Relaxed structures from a DFT study of Si in place of Hf at the head-to-tail 90° domain wall on (011) in polar orthorhombic (Pca21) HfO2

They can include metastable forms and reference structures, such as a clean host or a free molecule. Learned potentials proposed many of the starting structures, and made any amorphous part.

The defect with the wall at one place (Hf87O176Si), relaxed in r2SCAN+rVV10:
264
Lattice="7.1141 5.2312 0 0 10.4624 0 3.5564 -0.0795 39.3342" pbc="T T T"
O 1.451 3.342 0.298
O 1.45 8.573 0.301
O 4.871 3.698 0.76
O 1.612 6.022 0.803
Hf 6.689 7.925 0.849
O 4.874 8.929 0.767
O 1.614 11.255 0.807
Hf 6.688 13.156 0.847
Hf 3.172 2.438 0.945
Hf 3.174 7.671 0.941
O 5.041 6.333 0.991
O 5.041 11.565 0.991
O 6.79 9.661 2.127
O 6.788 14.892 2.125
O 2.962 4.039 2.499
O 2.962 9.27 2.5
Hf 4.843 5.02 2.615
O 7.16 7.075 2.61
Hf 4.843 10.25 2.615
O 7.159 12.307 2.608
Hf 1.337 5.376 2.76
O 3.198 6.64 2.762
Hf 1.336 10.606 2.763
O 3.198 11.87 2.765
O 4.962 8.525 3.871
O 4.962 13.756 3.87
O 1.156 3.787 4.34
O 5.431 5.906 4.348
O 1.155 9.018 4.339
O 5.431 11.137 4.349
Hf 3.005 2.756 4.403
Hf 3.005 7.987 4.402
O 1.425 1.188 4.612
O 1.425 6.419 4.611
Hf 6.659 7.659 4.552
Hf 6.659 12.889 4.551
O 3.18 4.501 5.632
O 3.18 9.732 5.632
O 3.663 7.129 6.12
O 6.466 9.235 6.125
O 3.664 12.36 6.12
O 6.465 14.466 6.125
Hf 1.208 5.043 6.195
Hf 1.208 10.274 6.196
Hf 4.868 5.378 6.319
Hf 4.868 10.609 6.319
O 6.736 6.611 6.401
O 6.736 11.842 6.401
O 1.385 3.304 7.425
O 1.385 8.536 7.425
O 4.678 3.813 7.902
O 1.884 5.911 7.902
O 4.678 9.044 7.901
O 1.883 11.142 7.902
Hf 6.522 7.994 7.981
Hf 6.521 13.225 7.98
Hf 3.082 2.441 8.102
Hf 3.082 7.672 8.102
O 4.943 6.433 8.182
O 4.943 11.664 8.182
O 6.708 4.487 9.254
O 6.708 9.718 9.254
O 2.901 4.014 9.682
O 7.201 7.118 9.682
O 2.901 9.245 9.682
O 7.201 12.349 9.682
Hf 4.728 5.066 9.766
Hf 4.728 10.298 9.766
Hf 1.304 5.372 9.888
Hf 1.304 10.603 9.888
O 3.133 6.635 9.958
O 3.133 11.866 9.958
O 4.896 3.349 11.035
O 4.896 8.581 11.035
O 1.197 3.782 11.473
O 5.313 5.989 11.463
O 1.197 9.014 11.473
O 5.313 11.22 11.463
Hf 2.972 2.723 11.577
Hf 6.63 7.725 11.645
Hf 2.972 7.954 11.577
Hf 6.63 12.957 11.645
O 1.361 1.159 11.751
O 1.361 6.391 11.751
O 6.5 4.114 13.106
O 3.164 4.383 13.054
O 6.5 9.345 13.107
O 3.164 9.614 13.053
O 3.51 1.796 13.31
O 3.51 7.027 13.31
Hf 8.274 10.301 13.366
Hf 8.274 15.532 13.366
Hf 4.892 5.377 13.464
O 6.596 6.733 13.455
Hf 4.892 10.609 13.464
O 6.596 11.964 13.454
O 1.37 3.357 14.641
O 1.37 8.588 14.641
O 5.062 3.716 15.105
O 8.32 6.039 15.148
O 5.061 8.948 15.105
O 8.317 11.27 15.149
Hf 3.247 2.712 15.189
Hf 3.247 7.943 15.188
O 4.891 6.351 15.332
Hf 6.76 7.688 15.284
O 4.891 11.582 15.332
Hf 6.761 12.918 15.285
O 3.142 4.447 16.466
O 3.141 9.679 16.467
O 6.971 4.054 16.842
O 6.968 9.287 16.841
O 2.766 7.095 16.949
O 2.769 1.863 16.95
Hf 5.088 5.034 16.954
Hf 5.087 10.269 16.956
Hf 8.594 5.394 17.103
O 6.732 6.656 17.105
Hf 8.594 10.624 17.106
O 6.729 11.887 17.106
O 4.965 3.31 18.212
O 4.965 8.542 18.208
O 4.489 5.92 18.684
Hf 6.922 8.007 18.741
O 8.769 9.039 18.681
O 4.493 11.154 18.691
Hf 6.922 13.235 18.746
O 8.774 14.267 18.683
Hf 3.264 2.447 18.895
Hf 3.268 7.673 18.89
O 8.502 6.437 18.954
O 8.498 11.667 18.954
O 6.745 4.522 19.965
O 6.74 9.753 19.972
O 3.455 4.02 20.462
Hf 8.72 5.053 20.532
O 6.25 7.147 20.454
O 3.465 9.246 20.469
Hf 8.711 10.293 20.546
O 6.259 12.38 20.466
O 3.187 1.397 20.745
Hf 5.051 5.39 20.653
O 3.18 6.627 20.739
Hf 5.054 10.634 20.658
O 8.528 8.542 21.743
O 8.531 13.774 21.761
O 5.248 3.836 22.234
O 8.027 5.923 22.232
O 5.254 9.062 22.25
Hf 3.395 2.791 22.326
Hf 3.398 8.012 22.318
O 8.027 11.159 22.26
Hf 6.837 7.675 22.428
O 4.969 6.451 22.509
O 4.977 11.683 22.529
Hf 6.832 12.915 22.457
O 3.193 4.551 23.512
O 3.194 9.752 23.545
O 2.682 1.927 24.021
O 7.018 4.033 24.011
O 2.731 7.145 24.044
O 7.06 9.242 24.041
Hf 5.178 5.079 24.091
Hf 5.197 10.288 24.084
Hf 8.605 5.402 24.206
O 6.746 6.639 24.284
Hf 8.626 10.646 24.252
O 6.775 11.871 24.332
O 4.967 3.286 25.211
O 4.983 8.551 25.317
O 8.893 9.075 25.827
O 4.479 11.147 25.758
O 8.717 14.296 25.829
O 4.534 5.891 25.866
Hf 6.992 8.022 25.869
Hf 6.882 13.265 25.919
Hf 3.324 2.453 25.994
Hf 3.271 7.703 26.006
O 8.516 6.451 26.066
O 8.57 11.674 26.128
O 6.805 9.709 27.112
O 6.489 4.585 27.162
O 6.151 7.053 27.447
Si 5.065 5.556 27.539
O 3.749 4.157 27.63
Hf 8.674 5.078 27.63
O 3.407 9.257 27.552
O 6.217 12.322 27.553
Hf 8.893 10.265 27.669
Hf 5.063 10.52 27.701
O 3.221 1.385 27.796
O 3.371 6.62 27.819
O 8.542 8.464 28.724
O 8.466 13.735 28.769
O 5.232 5.934 29.278
O 8.163 11.124 29.339
Hf 3.358 2.648 29.44
O 8.159 5.909 29.359
Hf 3.251 7.967 29.411
O 5.158 8.778 29.363
Hf 6.809 7.532 29.452
Hf 6.811 12.774 29.546
O 5.025 11.383 29.553
O 5.171 3.403 29.67
O 3.159 4.429 30.616
O 3.166 9.666 30.64
O 7.051 9.135 31.048
O 7.082 3.921 31.114
Hf 5.169 4.918 31.107
O 2.817 7.015 31.112
O 9.872 7.042 31.156
Hf 5.177 10.152 31.193
O 6.702 6.541 31.335
Hf 8.618 10.518 31.333
Hf 8.611 5.314 31.352
O 6.757 11.744 31.401
O 5.009 8.45 32.429
O 5.024 3.246 32.491
O 4.511 5.813 32.885
O 8.816 8.951 32.888
O 4.507 11.051 32.893
O 8.841 14.186 32.903
Hf 6.97 7.896 32.959
Hf 6.984 13.148 32.98
Hf 3.325 2.365 33.112
Hf 3.325 7.564 33.113
O 8.527 6.349 33.181
O 8.573 11.581 33.166
O 6.791 9.625 34.224
O 6.815 4.389 34.275
O 3.467 3.924 34.688
O 6.292 7.029 34.664
O 3.496 9.145 34.685
O 6.317 12.246 34.675
Hf 8.784 4.966 34.77
Hf 8.762 10.205 34.763
O 3.254 1.309 34.946
Hf 5.082 5.269 34.852
Hf 5.087 10.509 34.878
O 3.249 6.535 34.957
O 8.592 8.487 36.026
O 8.611 13.715 36.037
O 5.179 3.676 36.463
O 8.197 5.898 36.459
O 5.194 8.917 36.469
O 8.179 11.121 36.459
Hf 3.403 2.626 36.575
Hf 6.865 7.623 36.637
Hf 3.42 7.854 36.575
Hf 6.866 12.865 36.638
O 5.028 6.287 36.73
O 5.02 11.523 36.74
O 10.326 9.514 38.044
O 10.332 14.746 38.047
O 6.992 4.022 38.091
O 6.995 9.245 38.106
O 9.987 6.927 38.307
O 9.992 12.154 38.304
Hf 5.216 4.974 38.352
O 6.895 6.633 38.447
Hf 5.221 10.205 38.359
O 6.896 11.869 38.447
Hf 8.603 5.278 38.46
Hf 8.6 10.511 38.46

The defect with the wall at one place (Hf87O176Si), relaxed in r2SCAN+rVV10:
264
Lattice="7.1141 5.2312 0 0 10.4624 0 3.5564 -0.0795 39.3342" pbc="T T T"
O 1.423 3.392 0.318
O 1.423 8.623 0.318
O 4.845 3.751 0.783
O 1.589 6.074 0.825
O 4.846 8.983 0.782
O 1.591 11.304 0.826
Hf 6.66 7.979 0.865
Hf 6.66 13.209 0.866
Hf 3.146 2.49 0.963
O 5.016 6.386 1.01
Hf 3.147 7.723 0.962
O 5.017 11.617 1.009
O 6.766 9.714 2.144
O 6.766 14.945 2.143
O 2.937 4.089 2.519
O 2.939 9.322 2.518
Hf 4.819 5.069 2.631
O 7.142 7.13 2.626
Hf 4.821 10.304 2.633
O 7.139 12.36 2.627
Hf 1.313 5.429 2.781
O 3.176 6.691 2.782
Hf 1.313 10.658 2.783
O 3.178 11.922 2.783
O 4.942 8.577 3.885
O 4.942 13.807 3.889
Hf 2.986 2.808 4.423
O 1.133 3.84 4.36
O 5.419 5.955 4.361
Hf 2.985 8.042 4.419
O 1.138 9.074 4.358
O 5.415 11.189 4.368
O 1.409 1.24 4.631
O 1.405 6.472 4.632
Hf 6.639 7.708 4.567
Hf 6.643 12.944 4.572
O 3.162 4.557 5.642
O 3.167 9.788 5.649
O 3.658 7.182 6.131
O 6.442 9.281 6.146
O 3.649 12.415 6.143
O 6.452 14.517 6.139
Hf 1.187 5.088 6.209
Hf 1.196 10.328 6.224
Hf 4.857 5.425 6.33
Hf 4.853 10.669 6.335
O 6.727 6.662 6.416
O 6.72 11.894 6.422
O 1.376 3.346 7.438
O 1.379 8.577 7.42
O 4.659 3.871 7.911
O 1.88 5.958 7.909
O 4.653 9.098 7.927
O 1.881 11.194 7.937
Hf 6.509 8.047 7.995
Hf 6.512 13.289 8.003
Hf 3.076 2.488 8.134
Hf 3.07 7.711 8.106
O 4.938 6.486 8.186
O 4.93 11.718 8.206
O 6.714 4.587 9.189
O 6.713 9.788 9.222
O 2.89 4.068 9.688
O 7.176 7.181 9.721
O 2.847 9.278 9.719
O 7.225 12.424 9.698
Hf 4.729 5.115 9.768
Hf 4.71 10.323 9.762
Hf 1.302 5.437 9.883
Hf 1.281 10.682 9.929
O 3.16 6.674 9.961
O 3.132 11.906 10.009
O 4.94 3.322 10.889
O 4.924 8.586 10.994
O 5.427 11.183 11.436
O 1.191 3.869 11.506
O 5.373 5.927 11.543
Hf 2.914 8.058 11.546
O 8.128 14.342 11.503
Hf 3.025 2.838 11.597
O 1.391 6.486 11.743
Hf 6.637 7.74 11.683
Hf 6.583 12.95 11.671
O 1.338 1.247 11.804
O 3.418 4.621 12.841
O 3.102 9.745 12.789
O 3.756 7.089 13.125
O 3.689 1.896 13.231
Si 4.842 5.593 13.216
O 6.5 9.294 13.228
O 6.157 4.195 13.308
Hf 1.232 5.114 13.308
Hf 8.128 5.07 13.346
Hf 4.844 10.556 13.38
O 6.537 6.658 13.495
O 6.686 11.883 13.474
O 1.44 3.309 14.447
O 1.365 8.501 14.401
O 1.744 0.699 15.016
O 1.749 5.946 15.036
O 4.678 5.974 14.956
O 4.747 8.818 15.038
Hf 3.097 7.57 15.129
Hf 6.653 8.004 15.088
Hf 6.547 13.148 15.117
Hf 3.095 2.35 15.223
O 4.882 11.422 15.231
O 4.734 3.443 15.346
O 6.747 4.466 16.293
O 6.739 9.703 16.317
O 2.856 9.173 16.725
O 2.824 3.959 16.791
Hf 4.737 4.956 16.784
O 7.089 7.052 16.789
O 7.148 12.311 16.833
Hf 4.729 10.191 16.871
Hf 8.402 5.324 17.01
O 3.204 6.579 17.012
Hf 8.409 10.582 17.029
O 3.149 1.32 17.078
O 4.898 8.488 18.105
O 4.882 3.283 18.168
O 5.395 5.851 18.562
Hf 2.937 7.934 18.635
O 8.179 8.993 18.579
O 5.399 11.089 18.57
O 8.205 14.22 18.565
Hf 2.922 2.723 18.657
O 8.448 6.388 18.843
Hf 6.581 7.602 18.791
Hf 6.582 12.865 18.789
O 8.494 11.618 18.858
O 3.116 9.663 19.9
O 3.091 4.428 19.951
O 3.614 7.068 20.341
O 3.589 1.822 20.352
O 6.439 3.962 20.365
Hf 8.259 5.012 20.439
O 6.41 9.183 20.362
Hf 8.237 10.235 20.447
Hf 4.824 5.307 20.53
O 6.658 6.573 20.634
Hf 4.819 10.547 20.555
O 6.653 11.809 20.623
O 8.41 8.522 21.714
O 8.428 13.756 21.703
O 4.727 3.715 22.14
O 8.842 5.928 22.136
O 4.712 8.955 22.146
O 8.825 11.167 22.136
Hf 3.04 2.44 22.315
Hf 3.042 7.661 22.314
Hf 6.487 7.893 22.252
Hf 6.503 13.127 22.251
O 4.879 6.325 22.407
O 4.886 11.562 22.417
O 6.694 4.321 23.72
O 6.688 9.554 23.724
O 2.914 4.06 23.769
O 2.911 9.283 23.784
Hf 4.69 5.011 24.029
O 7.03 6.962 23.981
Hf 4.685 10.243 24.036
O 7.035 12.197 23.984
O 3.01 1.444 24.124
Hf 8.421 5.317 24.137
O 3.011 6.67 24.124
Hf 8.418 10.547 24.137
O 4.899 3.3 25.309
O 4.9 8.531 25.312
O 4.74 5.981 25.814
O 8.593 8.886 25.771
O 4.738 11.213 25.818
O 8.59 14.117 25.778
Hf 6.776 7.882 25.859
Hf 6.775 13.114 25.86
Hf 3.178 2.396 25.956
O 8.423 6.291 26.002
Hf 3.176 7.629 25.952
O 8.423 11.521 26.002
O 6.674 4.387 27.139
O 6.675 9.618 27.137
O 3.388 3.996 27.51
O 3.388 9.228 27.511
Hf 8.62 4.977 27.626
O 6.305 7.033 27.62
Hf 8.621 10.209 27.626
O 6.304 12.263 27.621
O 3.152 1.365 27.776
Hf 5.013 5.334 27.771
O 3.152 6.598 27.773
Hf 5.014 10.563 27.774
O 8.502 8.482 28.881
O 8.502 13.714 28.882
Hf 3.345 2.713 29.414
O 5.194 3.744 29.351
O 8.033 5.863 29.36
Hf 3.345 7.944 29.413
O 5.195 8.975 29.351
O 8.034 11.094 29.36
O 4.925 6.376 29.622
Hf 6.805 7.615 29.562
O 4.925 11.607 29.624
Hf 6.805 12.847 29.563
O 3.17 4.457 30.643
O 3.17 9.688 30.643
O 6.998 3.961 31.136
O 9.801 7.086 31.132
O 6.999 9.192 31.136
O 9.801 12.317 31.131
Hf 5.142 5 31.206
Hf 5.142 10.23 31.207
Hf 8.596 5.334 31.331
Hf 8.596 10.566 31.331
O 6.728 6.568 31.412
O 6.728 11.799 31.412
O 4.965 3.261 32.436
O 4.965 8.492 32.437
O 4.466 5.867 32.913
O 8.786 9.001 32.913
O 4.466 11.098 32.913
O 8.786 14.232 32.913
Hf 6.942 7.95 32.992
Hf 6.942 13.181 32.992
Hf 3.268 2.397 33.113
Hf 3.268 7.629 33.113
O 8.521 6.389 33.193
O 8.521 11.62 33.193
O 6.756 4.443 34.265
O 6.756 9.674 34.265
O 3.449 3.97 34.694
O 6.263 7.074 34.693
O 3.449 9.201 34.694
O 6.263 12.305 34.693
Hf 8.736 5.022 34.778
Hf 8.736 10.254 34.777
Hf 5.045 5.328 34.9
Hf 5.046 10.559 34.9
O 3.217 1.36 34.969
O 3.217 6.591 34.969
O 8.568 8.537 36.047
O 8.568 13.768 36.047
O 5.152 3.738 36.485
O 8.151 5.945 36.474
O 5.152 8.969 36.485
O 8.151 11.176 36.474
Hf 3.377 2.678 36.588
Hf 3.377 7.91 36.588
Hf 6.833 7.681 36.657
Hf 6.833 12.912 36.657
O 4.989 6.346 36.762
O 4.989 11.577 36.762
O 6.964 4.07 38.117
O 6.964 9.301 38.118
O 10.3 9.569 38.065
O 10.3 14.801 38.066
O 9.954 6.982 38.321
O 9.954 12.213 38.321
Hf 5.19 5.025 38.377
Hf 5.19 10.256 38.378
Hf 8.572 5.333 38.476
O 6.868 6.688 38.466
Hf 8.572 10.564 38.475
O 6.868 11.92 38.466

The defect with the wall at one place (Hf87O176Si), relaxed in r2SCAN+rVV10:
264
Lattice="7.1141 5.2312 0 0 10.4624 0 3.5564 -0.0795 39.3342" pbc="T T T"
O 1.44 3.369 0.309
O 1.44 8.601 0.309
O 4.863 3.722 0.775
O 1.599 6.051 0.814
O 4.863 8.953 0.775
O 1.599 11.282 0.814
Hf 3.163 2.466 0.948
Hf 3.163 7.697 0.948
Hf 6.678 7.949 0.854
Hf 6.678 13.18 0.854
O 5.033 6.356 0.997
O 5.033 11.587 0.997
O 6.782 9.683 2.136
O 6.782 14.914 2.136
O 2.954 4.063 2.51
O 2.954 9.294 2.51
Hf 4.836 5.042 2.62
O 7.151 7.098 2.617
Hf 4.836 10.273 2.62
O 7.151 12.329 2.617
Hf 1.329 5.399 2.768
O 3.191 6.664 2.769
Hf 1.329 10.63 2.768
O 3.191 11.895 2.769
O 4.956 8.546 3.878
O 4.956 13.778 3.878
O 1.15 3.808 4.35
O 1.15 9.039 4.349
Hf 3.001 2.777 4.409
O 5.427 5.925 4.357
Hf 3 8.008 4.409
O 5.427 11.156 4.357
O 1.422 1.207 4.62
O 1.422 6.438 4.62
Hf 6.653 7.677 4.557
Hf 6.653 12.908 4.558
O 3.178 4.522 5.639
O 3.177 9.753 5.638
O 3.666 7.15 6.128
O 6.458 9.249 6.133
O 3.666 12.381 6.128
O 6.459 14.48 6.133
Hf 1.203 5.057 6.202
Hf 1.203 10.288 6.202
Hf 4.868 5.396 6.324
Hf 4.867 10.628 6.325
O 6.737 6.627 6.408
O 6.737 11.858 6.408
O 1.389 3.312 7.42
O 1.39 8.543 7.42
O 4.668 3.832 7.916
O 1.891 5.923 7.912
O 4.666 9.065 7.916
O 1.893 11.154 7.911
Hf 6.521 8.016 7.985
Hf 6.522 13.245 7.986
Hf 3.085 2.448 8.107
Hf 3.085 7.678 8.105
O 4.946 6.45 8.188
O 4.947 11.681 8.188
O 6.719 4.536 9.193
O 6.718 9.768 9.196
O 2.882 4.017 9.698
O 7.218 7.157 9.692
O 2.878 9.249 9.7
O 7.215 12.387 9.697
Hf 4.735 5.068 9.765
Hf 4.735 10.3 9.767
Hf 1.298 5.402 9.888
Hf 1.296 10.636 9.887
O 3.159 6.632 9.972
O 3.161 11.865 9.972
O 4.932 3.321 10.982
O 4.929 8.55 10.976
O 1.099 3.836 11.475
O 5.436 5.927 11.473
Hf 2.944 8.02 11.541
O 1.088 9.07 11.482
O 5.425 11.161 11.477
Hf 2.951 2.785 11.551
Hf 6.624 7.688 11.67
Hf 6.62 12.913 11.676
O 1.376 1.223 11.752
O 1.371 6.457 11.756
O 3.143 4.53 12.782
O 3.135 9.753 12.789
O 3.651 7.161 13.245
O 3.64 1.926 13.262
O 6.424 4.02 13.277
O 6.428 9.257 13.25
Hf 8.27 10.304 13.325
Hf 8.266 15.54 13.326
Hf 4.843 5.403 13.451
O 6.702 6.647 13.529
Hf 4.835 10.63 13.466
O 6.686 11.872 13.543
O 1.346 3.361 14.595
O 1.323 8.589 14.619
O 1.827 0.733 15.021
O 1.813 5.973 15.015
O 4.679 9.079 15.041
O 4.673 3.822 15.065
Hf 6.486 8.012 15.127
Hf 6.482 13.216 15.139
Hf 3.046 2.467 15.244
Hf 3.068 7.731 15.208
O 4.929 6.422 15.306
O 4.899 11.668 15.328
O 6.666 9.72 16.463
O 6.676 4.402 16.589
O 2.885 4.02 16.84
O 7.136 7.086 16.79
O 2.923 9.305 16.753
Hf 4.683 5.068 16.921
O 7.061 12.295 16.869
Hf 8.416 5.364 16.997
O 3.111 6.674 16.993
Hf 4.694 10.352 16.969
Hf 8.412 10.591 16.979
O 3.099 1.442 17.087
O 4.919 8.621 18.106
O 4.872 3.4 18.315
O 5.075 6.099 18.605
Hf 3.139 7.79 18.733
O 8.305 8.946 18.708
O 8.564 14.186 18.704
Hf 2.991 2.636 18.817
O 8.331 6.303 18.809
Hf 6.627 7.742 18.768
O 8.581 11.528 18.778
Hf 6.76 13.154 18.768
O 4.884 11.283 18.915
O 6.659 4.313 20.159
O 6.307 9.568 20.211
O 3.171 4.242 20.316
O 3.535 9.547 20.357
Si 4.933 10.493 20.419
O 6.861 12.1 20.42
O 2.906 1.605 20.55
Hf 8.617 5.12 20.533
O 3.389 6.882 20.497
Hf 8.239 10.351 20.479
Hf 4.942 5.311 20.586
O 6.423 6.919 20.564
O 8.547 13.841 21.732
O 8.346 8.652 21.802
O 5.027 11.253 21.936
O 5.052 3.534 22.149
Hf 3.13 2.756 22.235
O 8.144 5.964 22.294
Hf 3.252 7.857 22.329
O 8.322 11.273 22.275
Hf 6.811 12.874 22.3
O 4.903 6.17 22.445
Hf 6.732 7.587 22.479
O 5.067 8.692 22.462
O 3.111 9.648 23.546
O 3.125 4.412 23.574
O 6.967 3.963 23.926
O 2.834 1.776 23.968
O 6.963 9.227 24.017
Hf 5.064 10.2 23.95
Hf 5.086 4.946 24.091
O 2.749 7.038 24.081
O 6.612 11.824 24.117
Hf 8.566 5.309 24.217
Hf 8.566 10.557 24.21
O 6.679 6.557 24.3
O 4.949 3.242 25.314
O 4.945 8.52 25.346
O 4.461 5.85 25.795
O 8.777 8.96 25.783
O 4.486 11.076 25.763
Hf 6.896 13.146 25.819
O 8.752 14.188 25.778
Hf 6.902 7.962 25.864
Hf 3.263 2.349 25.975
O 8.523 6.367 26.031
Hf 3.266 7.616 25.997
O 8.441 11.588 26.038
O 6.726 4.444 27.041
O 6.746 9.676 27.108
O 3.459 3.931 27.564
Hf 8.695 4.981 27.631
O 6.248 7.062 27.563
O 3.434 9.178 27.574
Hf 8.717 10.207 27.637
O 6.232 12.31 27.55
Hf 5.035 10.55 27.728
O 3.171 1.318 27.832
Hf 5.041 5.314 27.757
O 3.164 6.549 27.835
O 8.511 13.7 28.848
O 8.524 8.465 28.853
O 5.247 3.754 29.344
O 8.014 5.844 29.34
O 5.234 8.978 29.344
O 8.028 11.079 29.342
Hf 3.392 2.701 29.412
Hf 3.381 7.937 29.418
Hf 6.822 7.605 29.538
Hf 6.822 12.826 29.532
O 4.959 6.37 29.617
O 4.964 11.596 29.607
O 3.194 4.453 30.626
O 3.188 9.684 30.63
O 7.027 3.939 31.129
O 9.812 7.073 31.121
O 7.026 9.173 31.126
O 9.81 12.307 31.126
Hf 5.175 4.99 31.195
Hf 5.172 10.222 31.189
Hf 8.611 5.323 31.319
Hf 8.615 10.554 31.318
O 6.751 6.556 31.401
O 6.75 11.785 31.4
O 4.984 3.245 32.418
O 4.984 8.478 32.419
O 4.487 5.853 32.903
O 8.809 8.988 32.902
O 4.486 11.083 32.901
O 8.809 14.219 32.905
Hf 6.963 7.936 32.979
Hf 6.964 13.165 32.977
Hf 3.288 2.38 33.099
Hf 3.289 7.613 33.102
O 8.539 6.374 33.184
O 8.539 11.605 33.184
O 6.775 4.427 34.252
O 6.775 9.659 34.253
O 3.47 3.951 34.684
O 6.28 7.059 34.682
O 3.47 9.182 34.685
O 6.279 12.291 34.681
Hf 8.756 5.004 34.764
Hf 8.757 10.235 34.764
Hf 5.065 5.311 34.886
Hf 5.065 10.543 34.885
O 3.234 1.341 34.957
O 3.234 6.572 34.959
O 8.586 8.518 36.036
O 8.586 13.749 36.037
O 5.172 3.719 36.475
O 8.165 5.923 36.462
O 5.172 8.95 36.475
O 8.165 11.155 36.462
Hf 3.397 2.659 36.575
Hf 6.852 7.66 36.644
Hf 3.397 7.891 36.576
Hf 6.852 12.891 36.644
O 5.006 6.327 36.751
O 5.005 11.558 36.751
O 6.982 4.044 38.112
O 6.982 9.275 38.112
O 10.318 9.548 38.054
O 10.318 14.78 38.055
O 9.967 6.962 38.308
O 9.967 12.193 38.308
Hf 5.208 5.002 38.364
Hf 5.208 10.234 38.364
Hf 8.589 5.309 38.461
O 6.882 6.663 38.455
Hf 8.589 10.54 38.461
O 6.882 11.894 38.454
